Relaxed structures: AlSeAt

In AlSeAt, one Se atom in 12 was replaced by Br, Sb or Te. All runs used one cell of 36 atoms, in which the atoms and the lattice relaxed.

AlSeAt (C2/m), relaxed in r2SCAN+D3(BJ) (our DFT code):
{"group": "C2/m", "cell": {"a": 15.01, "b": 3.961, "c": 7.194, "beta": 108.29}, "sites": [["Al", "4i", 0.1791, 0, 0.058], ["At", "4i", 0.1034, 0, 0.3324], ["Se", "4i", 0.1493, 0.5, 0.8444]]}

AlSeAt (C2/m), relaxed in r2SCAN+rVV10 (our DFT code):
{"group": "C2/m", "cell": {"a": 14.972, "b": 3.962, "c": 7.166, "beta": 108.94}, "sites": [["Al", "4i", 0.179, 0, 0.0578], ["At", "4i", 0.104, 0, 0.3339], ["Se", "4i", 0.1483, 0.5, 0.8423]]}

AlSeAt (C2/m), relaxed in HSE06+D3(BJ) (our DFT code):
{"group": "C2/m", "cell": {"a": 14.771, "b": 3.908, "c": 7.073, "beta": 113.85}, "sites": [["Al", "4i", 0.176, 0, 0.0471], ["At", "4i", 0.1064, 0, 0.3245], ["Se", "4i", 0.1433, 0.5, 0.8222]]}

AlSeAt (C2/m), relaxed in LDA (CP2K):
{"group": "C2/m", "cell": {"a": 14.702, "b": 3.913, "c": 7.021, "beta": 108.81}, "sites": [["Al", "4i", 0.1768, 0, 0.0545], ["At", "4i", 0.0994, 0, 0.3339], ["Se", "4i", 0.1481, 0.5, 0.8339]]}

Br substituting for Se in AlSeAt (C2/m), 1 in 12, relaxed in r2SCAN+D3(BJ) (our DFT code):
36
Lattice="-5.6113 6.0457 -6.1988 5.6113 6.0457 6.1988 9.2406 -6.0457 -7.698" pbc="T T T"
At 4.648 0.002 -11.742
At 0.846 4.016 -9.026
Se 4.402 2.015 -8.272
Al 6.705 -2.034 -7.765
Al 6.721 2.015 -7.582
Al -0.769 4.087 -7.03
Al 4.412 -0.019 -6.851
Al 4.412 4.05 -6.851
Se 6.786 -4.03 -6.339
Se 6.807 -0.05 -6.298
Se 6.807 4.081 -6.298
Al -3.07 6.075 -6.124
Br -0.55 2.015 -5.676
At 10.283 2.015 -5.628
Se -0.675 6.054 -5.597
At 10.259 -2.018 -5.544
At 2.836 0 -4.822
At 2.836 4.031 -4.822
At 6.464 2.015 -2.859
At 6.457 6.06 -2.827
Se 9.931 0.007 -2.081
At -0.964 4.038 -2.118
Se 9.931 4.024 -2.081
At -0.792 8.061 -1.956
Al 12.317 0.019 -1.567
Se 2.468 2.015 -1.357
Se 2.492 5.978 -1.405
Se 2.492 10.144 -1.405
Al 4.861 2.015 -0.843
Al 4.843 5.989 -0.831
Al 10.002 2.015 -0.652
Al 1.603 8.061 -0.445
Al 2.541 4.001 0.075
Se 4.937 4.022 0.602
At 8.407 2.015 1.373
At 4.647 6.038 4.081

Br substituting for Se in AlSeAt (C2/m), 1 in 12, relaxed in rVV10 (our DFT code):
36
Lattice="-5.5035 6.0997 -5.9773 5.5035 6.0997 5.9773 9.4755 -6.0997 -7.7964" pbc="T T T"
At 4.971 0 -11.643
At 1.056 4.043 -8.934
Se 4.552 2.033 -8.315
Al 6.945 -2.052 -7.797
Al 6.926 2.033 -7.648
Al 4.569 -0.018 -6.853
Al -0.59 4.125 -6.899
Al 4.569 4.085 -6.853
Se 7.004 -4.066 -6.321
Se 7.017 -0.039 -6.298
Se 7.017 4.105 -6.298
Al -2.964 6.125 -5.971
At 10.474 -2.033 -5.666
At 10.518 2.033 -5.731
Br -0.38 2.033 -5.492
Se -0.523 6.108 -5.42
At 2.973 -0.007 -4.783
At 2.973 4.073 -4.783
At 6.575 2.033 -2.98
At 6.56 6.123 -2.956
Se 10.016 0.006 -2.353
Se 10.016 4.061 -2.353
At -0.91 4.068 -2.071
At -0.852 8.133 -2.001
Al 12.448 0.019 -1.82
Se 2.496 2.033 -1.462
Se 2.518 6.035 -1.519
Se 2.518 10.231 -1.519
Al 4.936 2.033 -0.93
Al 10.067 2.033 -0.881
Al 4.913 6.041 -0.922
Al 1.604 8.133 -0.504
Al 2.539 4.041 0.007
Se 4.981 4.058 0.557
At 8.433 2.033 1.172
At 4.593 6.098 3.907

Br substituting for Se in AlSeAt (C2/m), 1 in 12, relaxed in HSE06+D3(BJ) (our DFT code):
36
Lattice="-5.2116 5.9776 -5.7757 5.2116 5.9776 5.7757 9.2434 -5.9776 -7.7711" pbc="T T T"
At 4.982 0.003 -11.529
At 1.139 3.968 -8.708
Se 4.509 1.993 -8.241
Al 6.819 -2.01 -7.674
Al 6.819 1.993 -7.522
Al 4.497 -0.019 -6.834
Al 4.497 4.004 -6.834
Al -0.44 4.038 -6.699
Se 6.846 -3.985 -6.25
Se 6.875 -0.043 -6.22
Se 6.875 4.028 -6.22
Al -2.797 6.003 -5.866
At 10.194 -1.996 -5.753
At 10.245 1.993 -5.811
Br -0.31 1.993 -5.332
Se -0.417 5.985 -5.268
At 2.963 -0.008 -4.781
At 2.963 3.993 -4.781
At 6.36 1.993 -2.972
At 6.35 5.995 -2.932
Se 9.67 0.004 -2.494
Se 9.67 3.981 -2.494
At -0.861 3.988 -1.95
Al 12.031 0.017 -1.898
At -0.87 7.97 -1.929
Se 2.436 5.934 -1.551
Se 2.436 10.006 -1.551
Se 2.421 1.993 -1.525
Al 9.682 1.993 -1.071
Al 4.794 1.993 -0.939
Al 4.772 5.925 -0.924
Al 1.545 7.97 -0.544
Al 2.415 3.959 -0.09
Se 4.794 3.978 0.508
At 8.127 1.993 0.974
At 4.35 5.975 3.826

Br substituting for Se in AlSeAt (C2/m), 1 in 12, relaxed in LDA (CP2K):
36
Lattice="-5.3501 5.9716 -5.9107 5.3501 5.9716 5.9107 9.2015 -5.9716 -7.6942" pbc="T T T"
At 4.802 -0.001 -11.538
At 1.057 3.962 -8.795
Se 4.453 1.991 -8.22
Al 6.762 -2.008 -7.644
Al 6.758 1.991 -7.484
Al 4.422 -0.02 -6.795
Al -0.554 4.049 -6.8
Al 4.422 4.001 -6.795
Se 6.781 -3.981 -6.202
Se 6.797 -0.046 -6.169
Se 6.797 4.027 -6.169
Al -2.921 5.996 -5.955
At 10.185 1.991 -5.714
At 10.152 -1.99 -5.627
Br -0.416 1.991 -5.421
Se -0.542 5.981 -5.344
At 2.862 -0.007 -4.754
At 2.862 3.988 -4.754
At 6.41 1.991 -2.909
At 6.407 5.991 -2.884
Se 9.75 0.007 -2.336
Se 9.75 3.974 -2.336
At -0.852 3.987 -1.989
At -0.841 7.962 -1.95
Al 12.112 0.017 -1.733
Se 2.441 1.991 -1.487
Se 2.466 5.914 -1.534
Se 2.466 10.01 -1.534
Al 4.81 1.991 -0.892
Al 9.758 1.991 -0.893
Al 4.796 5.904 -0.889
Al 1.579 7.962 -0.526
Al 2.429 3.957 -0.045
Se 4.808 3.971 0.567
At 8.163 1.991 1.131
At 4.498 5.966 3.922

Sb substituting for Se in AlSeAt (C2/m), 1 in 12, relaxed in r2SCAN+D3(BJ) (our DFT code):
36
Lattice="-5.6766 5.8743 -6.1883 5.6766 5.8743 6.1883 9.6119 -5.8743 -7.9241" pbc="T T T"
At 4.996 -0.003 -12.09
At 0.912 3.941 -9.173
Se 4.543 1.958 -8.475
Al 6.939 -1.957 -7.96
Al 6.959 1.958 -7.993
Al -0.676 3.849 -7.067
Al 4.628 0.001 -7
Al 4.628 3.915 -7
Se 7.014 -3.916 -6.487
Se 7.026 0.009 -6.506
Se 7.026 3.907 -6.506
Al -3 5.857 -6.201
At 10.673 -1.955 -5.902
At 10.443 1.958 -5.937
Se -0.61 5.919 -5.694
Sb -0.399 1.958 -5.28
At 3.073 -0.018 -4.954
At 3.073 3.934 -4.954
At 6.608 1.958 -2.979
At 6.589 5.85 -2.984
Se 10.215 0 -2.283
Se 10.215 3.916 -2.283
At -1.101 7.832 -2.123
At -1.076 3.923 -2.049
Al 12.615 -0.001 -1.772
Se 2.551 1.958 -1.476
Se 2.573 5.901 -1.42
Se 2.573 9.764 -1.42
Al 4.951 1.958 -0.974
Al 5.001 5.942 -0.879
Al 10.29 1.958 -0.807
Al 2.677 3.934 -0.013
Al 2.747 7.832 0.175
Se 5.067 3.872 0.494
At 8.67 1.958 1.197
At 4.601 5.867 4.139

Sb substituting for Se in AlSeAt (C2/m), 1 in 12, relaxed in rVV10 (our DFT code):
36
Lattice="-5.5722 5.9502 -6.0125 5.5722 5.9502 6.0125 9.7225 -5.9502 -7.9626" pbc="T T T"
At 5.153 -0.005 -11.953
Se 4.634 1.983 -8.488
Al 7.067 -1.982 -7.957
Al 7.095 1.983 -8
Al 4.708 0 -6.982
Al -0.543 3.904 -6.974
Al 4.708 3.966 -6.982
Se 7.134 -3.967 -6.454
Se 7.145 0.013 -6.476
Se 7.145 3.953 -6.476
Al -2.92 5.932 -6.062
At 10.725 -1.979 -5.94
At 10.528 1.983 -5.946
Se -0.489 5.991 -5.549
Sb -0.261 1.983 -5.159
At 3.138 -0.025 -4.887
At 3.138 3.991 -4.887
At 6.656 -1.953 -3.092
At 6.666 1.983 -3.066
At 6.656 5.92 -3.092
Se 10.198 0.005 -2.467
Se 10.198 3.962 -2.467
At -1.041 7.934 -2.125
At -1.031 3.975 -2.048
Al 12.639 -0.001 -1.945
Se 2.535 1.983 -1.542
Se 2.552 5.977 -1.489
Se 2.552 9.891 -1.489
Al 4.975 1.983 -1.028
Al 10.262 1.983 -0.954
Al 5.029 6.013 -0.961
Al 2.653 3.985 -0.049
Al 2.728 7.934 0.148
Se 5.083 3.926 0.464
At 8.624 1.983 1.096
At 4.541 5.942 3.965

Sb substituting for Se in AlSeAt (C2/m), 1 in 12, relaxed in HSE06+D3(BJ) (our DFT code):
36
Lattice="-5.2951 5.7835 -5.7558 5.2951 5.7835 5.7558 9.6023 -5.7835 -7.954" pbc="T T T"
At 5.271 0 -11.819
At 1.201 3.878 -8.822
Se 4.664 1.928 -8.426
Al 7.033 -1.926 -7.86
Al 7.067 1.928 -7.888
Al 4.7 0.002 -6.938
Al 4.7 3.853 -6.938
Al -0.387 3.79 -6.746
Se 7.08 -3.856 -6.376
Se 7.086 0.008 -6.392
Se 7.086 3.848 -6.392
At 10.566 -1.928 -6.063
At 10.387 1.928 -6.074
Al -2.719 5.767 -5.891
Se -0.348 5.82 -5.345
Sb -0.136 1.928 -4.951
At 3.168 -0.021 -4.893
At 3.168 3.877 -4.893
At 6.5 1.928 -3.063
At 6.496 5.761 -3.066
Se 9.944 0.004 -2.66
Se 9.944 3.852 -2.66
Al 12.328 -0.001 -2.104
At -1.011 7.711 -1.999
At -1.011 3.864 -1.938
Se 2.473 1.928 -1.609
Se 2.49 5.812 -1.559
Se 2.49 9.61 -1.559
Al 9.985 1.928 -1.169
Al 4.859 1.928 -1.066
Al 4.908 5.85 -0.99
Al 2.576 3.872 -0.136
Al 2.651 7.711 0.041
Se 4.947 3.819 0.411
At 8.4 1.928 0.846
At 4.284 5.775 3.818

Sb substituting for Se in AlSeAt (C2/m), 1 in 12, relaxed in LDA (CP2K):
36
Lattice="-5.4862 5.8016 -5.9879 5.4862 5.8016 5.9879 9.4461 -5.8016 -7.811" pbc="T T T"
At 4.934 -0.003 -11.814
At 1.018 3.892 -8.971
Se 4.499 1.934 -8.366
Al 6.87 -1.933 -7.803
Al 6.901 1.934 -7.832
Al 4.546 0.001 -6.884
Al -0.58 3.799 -6.884
Al 4.546 3.866 -6.884
Se 6.915 -3.868 -6.32
Se 6.923 0.008 -6.338
Se 6.923 3.86 -6.338
Al -2.903 5.785 -6.037
At 10.19 1.934 -5.862
At 10.42 -1.931 -5.826
Se -0.531 5.84 -5.494
Sb -0.326 1.934 -5.099
At 3.009 -0.021 -4.826
At 3.009 3.889 -4.826
At 6.519 1.934 -2.978
At 6.505 5.777 -2.983
Se 9.975 0.001 -2.376
Se 9.975 3.867 -2.376
At -1.032 7.735 -2.102
At -0.995 3.88 -2.016
Al 12.356 -0.001 -1.815
Se 2.481 1.934 -1.525
Se 2.496 5.833 -1.467
Se 2.496 9.638 -1.467
Al 4.86 1.934 -0.98
Al 10.02 1.934 -0.891
Al 4.906 5.87 -0.896
Al 2.584 3.884 -0.049
Al 2.654 7.735 0.139
Se 4.955 3.829 0.494
At 8.417 1.934 1.123
At 4.491 5.79 3.972

Te substituting for Se in AlSeAt (C2/m), 1 in 12, relaxed in r2SCAN+D3(BJ) (our DFT code):
36
Lattice="-5.786 5.9648 -6.3655 5.786 5.9648 6.3655 9.2732 -5.9648 -7.6661" pbc="T T T"
At 4.5 0 -11.86
Se 4.264 1.988 -8.301
Al 6.662 -1.989 -7.809
Al 6.673 1.988 -7.838
Al -0.855 4.035 -7.219
Al 4.354 0.002 -6.85
Al 4.354 3.975 -6.85
Se 6.734 -3.977 -6.358
Se 6.752 0.007 -6.377
Se 6.752 3.97 -6.377
Al -3.193 5.97 -6.223
Se -0.788 5.998 -5.751
At 10.286 -1.988 -5.495
Te -0.652 1.988 -5.539
At 10.162 1.988 -5.531
At 2.8 -0.016 -4.805
At 2.8 3.992 -4.805
At 6.535 -1.979 -2.864
At 6.535 5.956 -2.864
At 6.536 1.988 -2.842
At -1.011 7.953 -2.192
At -0.987 3.988 -2.133
Se 10.052 -0.001 -1.934
Se 10.052 3.977 -1.934
Al 12.448 0.001 -1.443
Se 2.501 1.988 -1.317
Se 2.518 5.968 -1.3
Se 2.518 9.938 -1.3
Al 4.907 1.988 -0.853
Al 4.931 5.906 -0.854
Al 10.119 1.988 -0.481
Al 2.593 3.972 0.143
Al 2.56 7.953 0.176
Se 4.998 3.943 0.614
At 8.495 1.988 1.509
At 4.799 5.954 4.233

Te substituting for Se in AlSeAt (C2/m), 1 in 12, relaxed in rVV10 (our DFT code):
36
Lattice="-5.6675 6.0368 -6.1719 5.6675 6.0368 6.1719 9.4018 -6.0368 -7.7227" pbc="T T T"
At 4.699 -0.003 -11.727
Se 4.372 2.012 -8.316
Al 6.824 2.012 -7.854
Al 6.809 -2.013 -7.819
Al -0.715 4.085 -7.112
Al 4.457 0.001 -6.831
Al 4.457 4.024 -6.831
Se 6.896 0.01 -6.356
Se 6.896 4.014 -6.356
Se 6.878 -4.025 -6.336
Al -3.099 6.04 -6.073
At 10.367 -2.009 -5.555
At 10.272 2.012 -5.57
Se -0.651 6.068 -5.602
Te -0.507 2.012 -5.407
At 2.795 8.049 -4.783
At 2.882 -0.021 -4.746
At 2.882 4.045 -4.746
At 6.592 -2.004 -2.982
At 6.589 2.012 -2.951
At 6.592 6.028 -2.982
At -0.958 8.049 -2.187
Se 10.039 0.002 -2.14
At -0.953 4.042 -2.129
Se 10.039 4.022 -2.14
Al 12.476 0 -1.647
Se 2.486 2.012 -1.393
Se 2.496 6.037 -1.381
Se 2.496 10.061 -1.381
Al 4.934 2.012 -0.927
Al 4.952 5.976 -0.94
Al 10.101 2.012 -0.649
Al 2.569 4.021 0.099
Al 2.54 8.049 0.131
Se 5.016 3.993 0.57
At 4.714 6.02 4.043

Te substituting for Se in AlSeAt (C2/m), 1 in 12, relaxed in r2SCAN+rVV10 (our DFT code):
36
Lattice="-5.7307 5.9625 -6.2965 5.7307 5.9625 6.2965 9.2846 -5.9625 -7.6739" pbc="T T T"
At 4.556 -0.004 -11.81
Se 4.283 1.988 -8.291
Al 6.684 -1.988 -7.8
Al 6.696 1.988 -7.83
Al -0.813 4.034 -7.174
Al 4.378 0.001 -6.837
Al 4.378 3.974 -6.837
Se 6.779 0.008 -6.364
Se 6.779 3.967 -6.364
Se 6.76 -3.975 -6.345
Al -3.15 5.967 -6.169
Se -0.741 5.994 -5.7
At 10.287 -1.984 -5.514
Te -0.602 1.988 -5.494
At 10.173 1.988 -5.542
At 2.826 -0.015 -4.788
At 2.826 3.99 -4.788
At 6.524 -1.977 -2.891
At 6.523 1.988 -2.864
At 6.524 5.952 -2.891
At -0.999 7.95 -2.18
At -0.982 3.983 -2.123
Se 10.015 0.001 -1.994
Se 10.015 3.974 -1.994
Al 12.414 0.001 -1.504
Se 2.485 1.988 -1.337
Se 2.502 5.965 -1.322
Se 2.502 9.935 -1.322
Al 4.894 1.988 -0.872
Al 4.918 5.903 -0.878
Al 10.086 1.988 -0.535
Al 2.581 3.971 0.127
Al 2.55 7.95 0.16
Se 4.99 3.944 0.597
At 8.466 1.988 1.463
At 4.749 5.955 4.174

Te substituting for Se in AlSeAt (C2/m), 1 in 12, relaxed in HSE06+D3(BJ) (our DFT code):
36
Lattice="-5.3369 5.8853 -5.8311 5.3369 5.8853 5.8311 9.3901 -5.8853 -7.783" pbc="T T T"
At 4.981 0 -11.626
At 1.127 3.931 -8.82
Se 4.508 1.962 -8.292
Al 6.902 1.962 -7.764
Al 6.882 -1.965 -7.74
Al 4.541 0.001 -6.832
Al 4.541 3.922 -6.832
Al -0.486 3.982 -6.831
Se 6.915 -3.924 -6.28
Se 6.926 0.004 -6.299
Se 6.926 3.919 -6.299
Al -2.851 5.89 -5.874
At 10.318 -1.962 -5.795
At 10.236 1.962 -5.799
Se -0.46 5.916 -5.349
Te -0.33 1.962 -5.151
At 2.998 -0.021 -4.795
At 2.998 3.945 -4.795
At 6.45 1.962 -2.973
At 6.464 5.878 -2.989
Se 9.836 0.003 -2.453
Se 9.836 3.92 -2.453
At -0.926 3.932 -1.964
At -0.919 7.847 -2.005
Al 12.219 0.004 -1.909
Se 2.44 1.962 -1.512
Se 2.453 5.887 -1.498
Se 2.453 9.808 -1.498
Al 4.831 1.962 -0.99
Al 9.863 1.962 -0.987
Al 4.851 5.826 -1
Al 2.486 3.919 -0.043
Al 2.452 7.847 -0.014
Se 4.877 3.893 0.482
At 8.275 1.962 1.019
At 4.411 5.877 3.867

Te substituting for Se in AlSeAt (C2/m), 1 in 12, relaxed in LDA (CP2K):
36
Lattice="-5.6515 5.8917 -6.2185 5.6515 5.8917 6.2185 9.0555 -5.8917 -7.4872" pbc="T T T"
At 4.333 -0.002 -11.547
Se 4.162 1.964 -8.165
Al 6.531 -1.967 -7.614
Al 6.547 1.964 -7.646
Al -0.817 3.985 -7.053
Al 4.224 0.002 -6.699
Al 4.224 3.926 -6.699
Se 6.597 0.008 -6.173
Se 6.597 3.92 -6.173
Se 6.577 -3.928 -6.15
Al -3.149 5.895 -6.089
Se -0.766 5.92 -5.567
Te -0.637 1.964 -5.373
At 9.857 1.964 -5.37
At 9.985 -1.962 -5.328
At 2.681 -0.021 -4.65
At 2.681 3.949 -4.65
At 6.453 -1.955 -2.83
At 6.452 1.964 -2.802
At 6.453 5.883 -2.83
At -0.922 7.856 -2.18
At -0.894 3.942 -2.103
Se 9.811 -0.002 -1.945
Se 9.811 3.929 -1.945
Al 12.182 0.003 -1.396
Se 2.439 1.964 -1.341
Se 2.446 5.894 -1.33
Se 2.446 9.818 -1.33
Al 4.819 1.964 -0.821
Al 4.834 5.834 -0.834
Al 9.853 1.964 -0.48
Al 2.502 3.925 0.13
Al 2.468 7.856 0.159
Se 4.885 3.899 0.651
At 8.227 1.964 1.506
At 4.757 5.877 4.115
